Relaxed structures: amorphous Si62B23Ge15 oxide

A learned potential made each cell by melting and quenching, and DFT then relaxed it at 0 K.

A cell of the glass, with its volume free (B8Ge5O64Si21), relaxed in r2SCAN+rVV10:
98
Lattice="10.9941 0 0 0 10.9941 0 0 0 10.9941" pbc="T T T"
O 1.312 9.157 0.047
B 1.417 10.488 0.045
Si 9.379 6.209 0.15
O 10.544 7.277 0.419
Si 9.776 3.22 0.537
O 6.554 9.054 0.579
O 8.447 10.895 0.7
O 9.954 4.816 0.763
O 7.986 6.549 0.879
O 2.038 4.36 1.023
Si 0.858 7.948 1.03
O 1.592 0.267 1.095
O 3.463 2.284 1.089
O 0.094 2.456 1.123
O 2.108 6.928 1.12
O 8.492 2.715 1.42
Ge 1.708 1.979 1.542
Ge 7.41 7.978 1.661
Si 2.193 5.628 2.064
O 8.82 8.825 2.279
Si 8.665 10.444 2.26
O 0.568 8.579 2.463
B 7.842 3.054 2.58
Si 3.925 2.219 2.679
O 4.906 0.948 2.85
O 6.27 7.471 2.826
O 9.932 0.155 3.03
O 7.852 4.373 3.044
O 3.513 5.64 2.96
O 0.995 5.626 3.143
O 7.26 10.639 3.068
O 2.341 2.081 3.21
O 7.176 2.179 3.355
O 4.698 3.46 3.392
B 9.033 4.817 3.457
B 10.751 5.286 3.472
O 9.596 6.097 3.532
Si 6.332 0.829 3.62
O 10.194 4.017 3.651
B 0.993 8.758 3.733
Si 4.336 4.871 4.131
O 2.25 8.379 4.117
Si 5.966 7.427 4.394
Si 10.523 10.875 4.542
O 5.479 5.885 4.649
O 0.141 9.373 4.602
O 4.797 8.535 4.682
O 0.783 0.792 5.121
O 5.95 0.571 5.154
O 7.262 7.78 5.3
Si 3.327 8.824 5.255
O 9.268 0.08 5.525
O 3.484 4.483 5.452
O 3.008 10.379 5.688
Si 1.743 0.211 6.306
O 3.206 7.871 6.559
Si 6.238 0.191 6.686
B 3.54 4.349 6.805
Si 7.428 8.324 6.836
O 6.416 9.599 6.929
Ge 9.141 0.728 7.146
O 7.452 1.111 7.229
O 10.027 2.223 7.25
O 0.78 10.213 7.157
O 8.879 8.799 7.309
O 2.202 1.281 7.489
O 2.35 4.271 7.483
O 4.714 4.253 7.515
O 1.4 6.711 7.488
B 2.288 7.737 7.547
O 5.037 0.655 7.653
O 10.718 4.728 7.67
O 8.045 4.29 7.757
O 6.913 7.069 7.752
Si 1.179 5.233 8.05
Ge 9.563 3.563 8.252
O 9.544 10.82 8.542
Ge 7.566 5.744 8.64
O 2.199 8.659 8.563
B 9.242 9.37 8.621
Si 0.838 9.545 8.626
Si 2.32 1.27 9.102
Si 5.114 4.096 9.101
O 10.524 8.779 9.053
Si 5.255 1.031 9.218
O 5.626 2.594 9.385
O 6.212 5.174 9.576
O 9.025 6.049 9.568
O 8.196 9.181 9.603
O 1.309 10.959 9.647
O 3.716 0.799 9.73
O 1.332 5.183 9.675
O 1.842 2.613 9.889
O 9.581 2.985 9.931
O 6.34 0.146 10.001
O 3.834 4.41 10.041
Si 2.313 4.132 10.407
Si 7.414 10.103 10.654

A cell of the glass, with its volume free (B8Ge6O68Si22), relaxed in r2SCAN+rVV10:
104
Lattice="11.5606 0 0 0 11.5606 0 0 0 11.5606" pbc="T T T"
O 9.076 2.234 0.048
Si 10.637 1.784 0.052
O 1.562 5.286 0.346
Si 1.006 6.827 0.285
O 7.693 4.724 0.432
O 3.709 9.925 0.353
O 0.049 2.999 0.545
O 3.571 1.945 0.668
Si 5.272 10.392 0.666
O 3.911 7.303 0.87
O 10.847 0.516 1.021
Ge 8.121 3.205 1.132
O 5.418 0.136 1.569
O 5.795 9.181 1.647
O 6.67 2.42 1.662
O 0.816 7.322 1.805
O 0.913 10.151 1.893
B 3.257 1.941 2.001
Si 11.162 11.065 2.224
Ge 4.572 8.081 2.282
O 1.961 1.801 2.395
Si 5.743 1.406 2.506
O 9.865 10.115 2.465
O 9.078 3.502 2.55
Ge 1.423 8.689 2.712
O 4.294 2.06 2.886
O 3.141 8.722 3.105
O 5.447 7.032 3.33
O 8.307 8.144 3.327
O 11.462 0.345 3.593
O 7.595 5.406 3.591
Si 8.919 9.616 3.683
O 6.367 1 3.944
Ge 1.077 1.601 3.891
Si 8.71 4.292 3.912
Ge 7.101 7.031 3.885
O 7.69 10.633 3.87
O 0.225 3.081 4.168
O 0.573 8.496 4.193
O 10.058 4.985 4.505
B 7.025 0.007 4.607
O 8.184 3.227 5.039
O 9.842 9.598 5.014
O 2.121 1.123 5.209
Si 11.164 4.074 5.278
Si 11.312 9.062 5.442
O 6.846 7.3 5.592
O 0.708 5.022 5.979
O 6.985 11.462 5.97
O 0.614 10.218 6.178
B 2.518 1.897 6.273
O 11.083 7.828 6.444
O 1.897 3.084 6.53
O 10.374 3.269 6.462
O 4.646 5.832 6.466
Si 8.768 3.077 6.561
B 1.683 4.425 6.724
Si 5.695 7.04 6.666
O 3.528 1.417 7.042
O 4.917 8.379 7.084
O 3.079 9.897 7.117
O 8.48 1.635 7.215
Si 7.23 0.614 7.405
O 8.073 4.277 7.414
B 4.326 9.55 7.549
Si 1.553 10.242 7.494
O 2.399 5.162 7.603
O 8.987 6.784 7.552
Si 3.996 5.152 7.832
Si 10.43 7.432 7.84
O 6 1.537 7.86
O 4.561 3.657 7.983
O 6.546 6.422 7.998
Si 4.523 2.057 8.15
Si 8.023 5.681 8.179
O 1.202 0.088 8.273
O 5.008 10.372 8.388
O 11.257 6.244 8.532
O 1.046 9.082 8.523
O 7.47 11.058 8.568
O 10.307 8.673 8.899
O 4.347 6.014 9.135
B 11.449 9.333 9.249
O 6.774 8.551 9.307
Si 6.353 10.115 9.309
Ge 5.614 7.192 9.636
O 4.089 1.636 9.653
Si 0.639 0.195 9.812
O 8.212 5.4 9.758
B 11.301 5.833 9.812
O 11.501 4.503 10.002
O 4.326 8.349 10.017
O 11.089 1.349 10.102
O 11.459 10.345 10.166
O 2.124 3.161 10.433
O 1.925 0.527 10.742
Si 2.932 1.798 10.763
O 6.088 10.604 10.844
B 7.425 5.48 10.896
O 11.248 6.713 10.889
O 6.37 6.339 10.969
O 1.883 7.982 11.081
Si 0.939 3.977 11.162
Si 3.415 8.411 11.32
